Relaxed structures from a DFT study of acetylacetone (enol) adsorbed on bare TiN(100)

They can include metastable forms and reference structures, such as a clean host or a free molecule. Learned potentials proposed many of the starting structures, and made any amorphous part.

A slab (C5H8N52O2Ti52), relaxed in r2SCAN+rVV10 with the first 52 atoms held:
119
Lattice="10.77 0 0 0 10.77 0 0 0 27" pbc="T T F"
N 0 0 5
Ti 2.071 0.414 5
N 4.142 0.828 5
Ti 6.213 1.243 5
N 8.285 1.657 5
Ti 10.356 2.071 5
N 1.657 2.485 5
Ti 3.728 2.9 5
N 5.799 3.314 5
Ti 7.87 3.728 5
N 9.941 4.142 5
Ti 1.243 4.557 5
N 3.314 4.971 5
Ti 5.385 5.385 5
N 7.456 5.799 5
Ti 9.527 6.213 5
N 0.828 6.628 5
Ti 2.9 7.042 5
N 4.971 7.456 5
Ti 7.042 7.87 5
N 9.113 8.285 5
Ti 0.414 8.699 5
N 2.485 9.113 5
Ti 4.557 9.527 5
N 6.628 9.941 5
Ti 8.699 10.356 5
Ti 0 0 7.112
N 2.071 0.414 7.112
Ti 4.142 0.828 7.112
N 6.213 1.243 7.112
Ti 8.285 1.657 7.112
N 10.356 2.071 7.112
Ti 1.657 2.485 7.112
N 3.728 2.9 7.112
Ti 5.799 3.314 7.112
N 7.87 3.728 7.112
Ti 9.941 4.142 7.112
N 1.243 4.557 7.112
Ti 3.314 4.971 7.112
N 5.385 5.385 7.112
Ti 7.456 5.799 7.112
N 9.527 6.213 7.112
Ti 0.828 6.628 7.112
N 2.9 7.042 7.112
Ti 4.971 7.456 7.112
N 7.042 7.87 7.112
Ti 9.113 8.285 7.112
N 0.414 8.699 7.112
Ti 2.485 9.113 7.112
N 4.557 9.527 7.112
Ti 6.628 9.941 7.112
N 8.699 10.356 7.112
Ti 2.071 0.415 9.204
N 4.141 0.828 9.247
Ti 6.204 1.241 9.223
N 8.288 1.659 9.239
Ti 10.382 2.066 9.225
Ti 3.707 2.885 9.232
N 5.794 3.311 9.241
Ti 7.873 3.731 9.224
N 9.944 4.143 9.24
Ti 1.245 4.541 9.223
N 3.312 4.97 9.244
Ti 5.383 5.383 9.224
N 7.456 5.801 9.238
Ti 9.529 6.22 9.224
N 0.829 6.63 9.245
Ti 2.894 7.054 9.22
N 4.968 7.458 9.238
Ti 7.041 7.873 9.225
N 9.12 8.291 9.243
Ti 0.432 8.721 9.237
Ti 4.531 9.531 9.226
N 6.624 9.944 9.239
Ti 8.71 10.359 9.22
N 0.001 0.003 9.252
N 1.656 2.482 9.253
N 2.485 9.11 9.263
N 2.088 0.397 11.182
Ti 8.277 1.659 11.226
Ti 5.801 3.312 11.23
Ti 9.944 4.146 11.23
Ti 3.311 4.96 11.233
Ti 7.455 5.802 11.23
Ti 0.831 6.638 11.234
Ti 4.968 7.456 11.226
Ti 9.114 8.291 11.233
Ti 6.633 9.948 11.224
Ti 10.762 0.017 11.332
Ti 4.133 0.831 11.289
N 10.331 2.091 11.328
N 4.576 9.522 11.324
N 6.211 1.245 11.387
Ti 1.659 2.466 11.41
N 3.73 2.909 11.377
N 7.87 3.733 11.38
N 1.241 4.553 11.389
N 5.386 5.385 11.38
N 9.526 6.218 11.38
N 2.903 7.037 11.364
N 7.041 7.873 11.383
N 0.409 8.697 11.382
Ti 2.49 9.112 11.436
N 8.698 10.363 11.377
O 0.538 0.394 13.392
O 2.561 9.492 13.394
C 1.496 1.537 13.474
H 1.084 10.363 13.584
C 2.837 1.049 13.847
C 3.305 10.529 13.833
H 5.154 9.442 13.858
H 10.698 2.853 14.147
H 3.49 1.792 14.298
C 0.919 2.523 14.472
H 1.56 3.405 14.545
C 4.596 10.138 14.491
H 5.22 0.234 14.717
H 4.378 9.612 15.425
H 0.815 2.088 15.475

A slab (C5H8N52O2Ti52), relaxed in r2SCAN+rVV10 with the first 52 atoms held:
119
Lattice="10.77 0 0 0 10.77 0 0 0 27" pbc="T T F"
N 0 0 5
Ti 2.071 0.414 5
N 4.142 0.828 5
Ti 6.213 1.243 5
N 8.285 1.657 5
Ti 10.356 2.071 5
N 1.657 2.485 5
Ti 3.728 2.9 5
N 5.799 3.314 5
Ti 7.87 3.728 5
N 9.941 4.142 5
Ti 1.243 4.557 5
N 3.314 4.971 5
Ti 5.385 5.385 5
N 7.456 5.799 5
Ti 9.527 6.213 5
N 0.828 6.628 5
Ti 2.9 7.042 5
N 4.971 7.456 5
Ti 7.042 7.87 5
N 9.113 8.285 5
Ti 0.414 8.699 5
N 2.485 9.113 5
Ti 4.557 9.527 5
N 6.628 9.941 5
Ti 8.699 10.356 5
Ti 0 0 7.112
N 2.071 0.414 7.112
Ti 4.142 0.828 7.112
N 6.213 1.243 7.112
Ti 8.285 1.657 7.112
N 10.356 2.071 7.112
Ti 1.657 2.485 7.112
N 3.728 2.9 7.112
Ti 5.799 3.314 7.112
N 7.87 3.728 7.112
Ti 9.941 4.142 7.112
N 1.243 4.557 7.112
Ti 3.314 4.971 7.112
N 5.385 5.385 7.112
Ti 7.456 5.799 7.112
N 9.527 6.213 7.112
Ti 0.828 6.628 7.112
N 2.9 7.042 7.112
Ti 4.971 7.456 7.112
N 7.042 7.87 7.112
Ti 9.113 8.285 7.112
N 0.414 8.699 7.112
Ti 2.485 9.113 7.112
N 4.557 9.527 7.112
Ti 6.628 9.941 7.112
N 8.699 10.356 7.112
N 0 0.001 9.241
Ti 2.086 0.416 9.217
Ti 6.214 1.242 9.204
Ti 10.339 2.067 9.221
N 1.656 2.484 9.239
Ti 3.743 2.881 9.226
N 5.799 3.314 9.248
Ti 7.866 3.702 9.233
N 9.94 4.138 9.243
Ti 1.245 4.558 9.226
N 3.318 4.968 9.24
Ti 5.388 5.38 9.226
N 7.457 5.795 9.242
Ti 9.528 6.207 9.221
N 0.83 6.628 9.237
Ti 2.903 7.048 9.223
N 4.973 7.463 9.243
Ti 7.039 7.881 9.222
N 9.112 8.288 9.24
Ti 0.416 8.699 9.225
N 2.491 9.118 9.242
Ti 4.568 9.554 9.237
Ti 8.682 10.376 9.224
N 4.14 0.829 9.262
N 8.28 1.655 9.252
N 6.63 9.943 9.252
Ti 10.765 0.001 11.227
N 6.19 1.252 11.182
Ti 1.661 2.485 11.225
Ti 9.94 4.135 11.235
Ti 3.318 4.978 11.227
Ti 7.456 5.801 11.23
Ti 0.83 6.628 11.23
Ti 4.978 7.458 11.233
Ti 9.117 8.28 11.226
Ti 2.49 9.12 11.234
N 3.715 2.917 11.325
Ti 5.806 3.306 11.29
Ti 6.644 9.943 11.333
N 8.725 10.341 11.329
N 2.067 0.416 11.363
Ti 4.139 0.836 11.436
Ti 8.268 1.651 11.409
N 10.351 2.068 11.388
N 7.878 3.735 11.375
N 1.245 4.557 11.382
N 5.387 5.387 11.389
N 9.531 6.211 11.38
N 2.901 7.045 11.38
N 7.05 7.871 11.378
N 0.418 8.698 11.38
N 4.559 9.522 11.38
O 4.458 1.046 13.395
O 6.784 10.594 13.392
C 7.469 1.15 13.474
H 5.834 0.017 13.586
C 5.13 2.134 13.831
C 6.5 2.2 13.844
H 3.411 3.416 13.855
H 9.288 0.216 14.155
H 6.934 3.09 14.29
C 8.596 0.999 14.477
C 4.273 3.177 14.486
H 9.159 1.933 14.556
H 4.83 4.089 14.701
H 3.876 2.78 15.425
H 8.23 0.732 15.477

A slab (C5H8N52O2Ti52), relaxed in rev-vdW-DF2 with the first 52 atoms held:
119
Lattice="10.7851 0 0 0 10.7851 0 0 0 27.0378" pbc="T T F"
N 0 0 5.007
Ti 2.074 0.415 5.007
N 4.148 0.829 5.007
Ti 6.222 1.245 5.007
N 8.297 1.659 5.007
Ti 10.37 2.074 5.007
N 1.659 2.489 5.007
Ti 3.733 2.904 5.007
N 5.807 3.319 5.007
Ti 7.881 3.733 5.007
N 9.955 4.148 5.007
Ti 1.245 4.563 5.007
N 3.319 4.978 5.007
Ti 5.393 5.393 5.007
N 7.466 5.807 5.007
Ti 9.54 6.222 5.007
N 0.829 6.637 5.007
Ti 2.904 7.052 5.007
N 4.978 7.466 5.007
Ti 7.052 7.881 5.007
N 9.126 8.297 5.007
Ti 0.415 8.711 5.007
N 2.489 9.126 5.007
Ti 4.563 9.54 5.007
N 6.637 9.955 5.007
Ti 8.711 10.37 5.007
Ti 0 0 7.122
N 2.074 0.415 7.122
Ti 4.148 0.829 7.122
N 6.222 1.245 7.122
Ti 8.297 1.659 7.122
N 10.37 2.074 7.122
Ti 1.659 2.489 7.122
N 3.733 2.904 7.122
Ti 5.807 3.319 7.122
N 7.881 3.733 7.122
Ti 9.955 4.148 7.122
N 1.245 4.563 7.122
Ti 3.319 4.978 7.122
N 5.393 5.393 7.122
Ti 7.466 5.807 7.122
N 9.54 6.222 7.122
Ti 0.829 6.637 7.122
N 2.904 7.052 7.122
Ti 4.978 7.466 7.122
N 7.052 7.881 7.122
Ti 9.126 8.297 7.122
N 0.415 8.711 7.122
Ti 2.489 9.126 7.122
N 4.563 9.54 7.122
Ti 6.637 9.955 7.122
N 8.711 10.37 7.122
Ti 2.09 0.417 9.227
Ti 6.224 1.244 9.215
Ti 10.354 2.07 9.231
Ti 3.749 2.884 9.236
Ti 7.877 3.708 9.242
Ti 1.247 4.564 9.233
Ti 5.396 5.387 9.235
Ti 9.542 6.216 9.229
Ti 2.907 7.058 9.231
Ti 7.049 7.893 9.23
Ti 0.417 8.711 9.233
Ti 4.575 9.568 9.247
Ti 8.694 10.39 9.235
N 0 0.001 9.254
N 4.147 0.83 9.274
N 8.291 1.657 9.264
N 1.659 2.488 9.252
N 5.807 3.318 9.26
N 9.954 4.144 9.256
N 3.323 4.975 9.252
N 7.468 5.804 9.255
N 0.831 6.637 9.251
N 4.98 7.473 9.257
N 9.125 8.3 9.253
N 2.495 9.13 9.256
N 6.639 9.957 9.263
Ti 10.782 0 11.24
N 6.2 1.254 11.201
Ti 1.662 2.489 11.239
Ti 9.954 4.142 11.249
Ti 3.322 4.984 11.239
Ti 7.467 5.809 11.243
Ti 0.832 6.637 11.244
Ti 4.984 7.468 11.247
Ti 9.131 8.291 11.24
Ti 2.494 9.131 11.248
N 3.721 2.921 11.342
Ti 5.815 3.312 11.303
Ti 6.654 9.953 11.344
N 8.738 10.354 11.345
N 2.071 0.417 11.378
Ti 4.145 0.837 11.445
Ti 8.281 1.653 11.411
N 10.367 2.071 11.403
N 7.889 3.74 11.391
N 1.247 4.564 11.396
N 5.394 5.394 11.403
N 9.545 6.219 11.394
N 2.905 7.055 11.394
N 7.06 7.881 11.392
N 0.419 8.71 11.394
N 4.565 9.534 11.395
O 4.471 1.047 13.417
O 6.782 10.598 13.414
C 7.48 1.131 13.496
H 5.816 0.024 13.592
C 5.149 2.144 13.847
C 6.528 2.198 13.859
H 3.424 3.438 13.887
H 9.312 0.176 14.151
H 6.976 3.092 14.304
C 8.624 0.97 14.484
C 4.298 3.19 14.513
H 9.2 1.907 14.56
H 4.864 4.107 14.728
H 8.266 0.701 15.496
H 3.905 2.79 15.462

A slab (C5H8N52O2Ti52), relaxed in vdW-DF2 with the first 52 atoms held:
119
Lattice="11.0371 0 0 0 11.0371 0 0 0 27.6696" pbc="T T F"
N 0 0 5.124
Ti 2.122 0.424 5.124
N 4.245 0.849 5.124
Ti 6.367 1.274 5.124
N 8.491 1.698 5.124
Ti 10.613 2.122 5.124
N 1.698 2.547 5.124
Ti 3.821 2.972 5.124
N 5.943 3.396 5.124
Ti 8.065 3.821 5.124
N 10.188 4.245 5.124
Ti 1.274 4.67 5.124
N 3.396 5.094 5.124
Ti 5.519 5.519 5.124
N 7.641 5.943 5.124
Ti 9.763 6.367 5.124
N 0.849 6.792 5.124
Ti 2.972 7.217 5.124
N 5.094 7.641 5.124
Ti 7.217 8.065 5.124
N 9.339 8.491 5.124
Ti 0.424 8.915 5.124
N 2.547 9.339 5.124
Ti 4.67 9.763 5.124
N 6.792 10.188 5.124
Ti 8.915 10.613 5.124
Ti 0 0 7.288
N 2.122 0.424 7.288
Ti 4.245 0.849 7.288
N 6.367 1.274 7.288
Ti 8.491 1.698 7.288
N 10.613 2.122 7.288
Ti 1.698 2.547 7.288
N 3.821 2.972 7.288
Ti 5.943 3.396 7.288
N 8.065 3.821 7.288
Ti 10.188 4.245 7.288
N 1.274 4.67 7.288
Ti 3.396 5.094 7.288
N 5.519 5.519 7.288
Ti 7.641 5.943 7.288
N 9.763 6.367 7.288
Ti 0.849 6.792 7.288
N 2.972 7.217 7.288
Ti 5.094 7.641 7.288
N 7.217 8.065 7.288
Ti 9.339 8.491 7.288
N 0.424 8.915 7.288
Ti 2.547 9.339 7.288
N 4.67 9.763 7.288
Ti 6.792 10.188 7.288
N 8.915 10.613 7.288
Ti 2.149 0.428 9.447
Ti 5.522 5.515 9.449
Ti 9.765 6.357 9.447
Ti 2.973 7.227 9.447
Ti 7.214 8.082 9.447
Ti 0.425 8.915 9.449
N 0.001 0.001 9.482
N 4.243 0.849 9.496
Ti 6.367 1.268 9.451
N 8.485 1.696 9.483
Ti 10.589 2.117 9.453
N 1.696 2.545 9.481
Ti 3.836 2.939 9.457
N 5.943 3.398 9.478
Ti 8.065 3.782 9.462
N 10.186 4.238 9.485
Ti 1.274 4.67 9.451
N 3.4 5.091 9.478
N 7.642 5.939 9.482
N 0.85 6.792 9.477
N 5.096 7.649 9.485
N 9.338 8.493 9.479
N 2.553 9.345 9.484
Ti 4.684 9.804 9.468
N 6.794 10.188 9.486
Ti 8.889 10.643 9.457
Ti 11.029 0.002 11.508
N 6.346 1.291 11.464
Ti 1.705 2.547 11.508
Ti 5.947 3.406 11.543
Ti 10.182 4.233 11.523
Ti 3.395 5.104 11.504
Ti 7.642 5.95 11.511
Ti 0.849 6.791 11.513
Ti 5.099 7.637 11.514
Ti 9.348 8.483 11.505
Ti 2.552 9.346 11.518
N 2.125 0.427 11.639
N 3.808 2.991 11.604
N 1.274 4.67 11.649
N 9.767 6.364 11.648
N 2.972 7.218 11.647
N 7.225 8.065 11.648
N 0.429 8.912 11.647
Ti 6.814 10.173 11.618
N 8.946 10.597 11.597
Ti 8.464 1.687 11.729
N 10.603 2.117 11.666
N 8.068 3.823 11.655
N 5.518 5.522 11.655
N 4.671 9.757 11.651
Ti 4.246 0.854 11.789
O 4.587 1.056 13.739
O 7.012 10.791 13.735
C 7.677 1.151 13.867
H 6.087 10.903 14.044
C 5.295 2.101 14.282
C 6.669 2.148 14.313
H 3.634 3.482 14.333
H 9.528 0.215 14.521
H 7.098 3.012 14.814
C 8.82 0.97 14.873
H 9.363 1.912 14.993
C 4.43 3.124 14.993
H 5.014 3.976 15.344
H 8.456 0.655 15.861
H 3.944 2.655 15.854
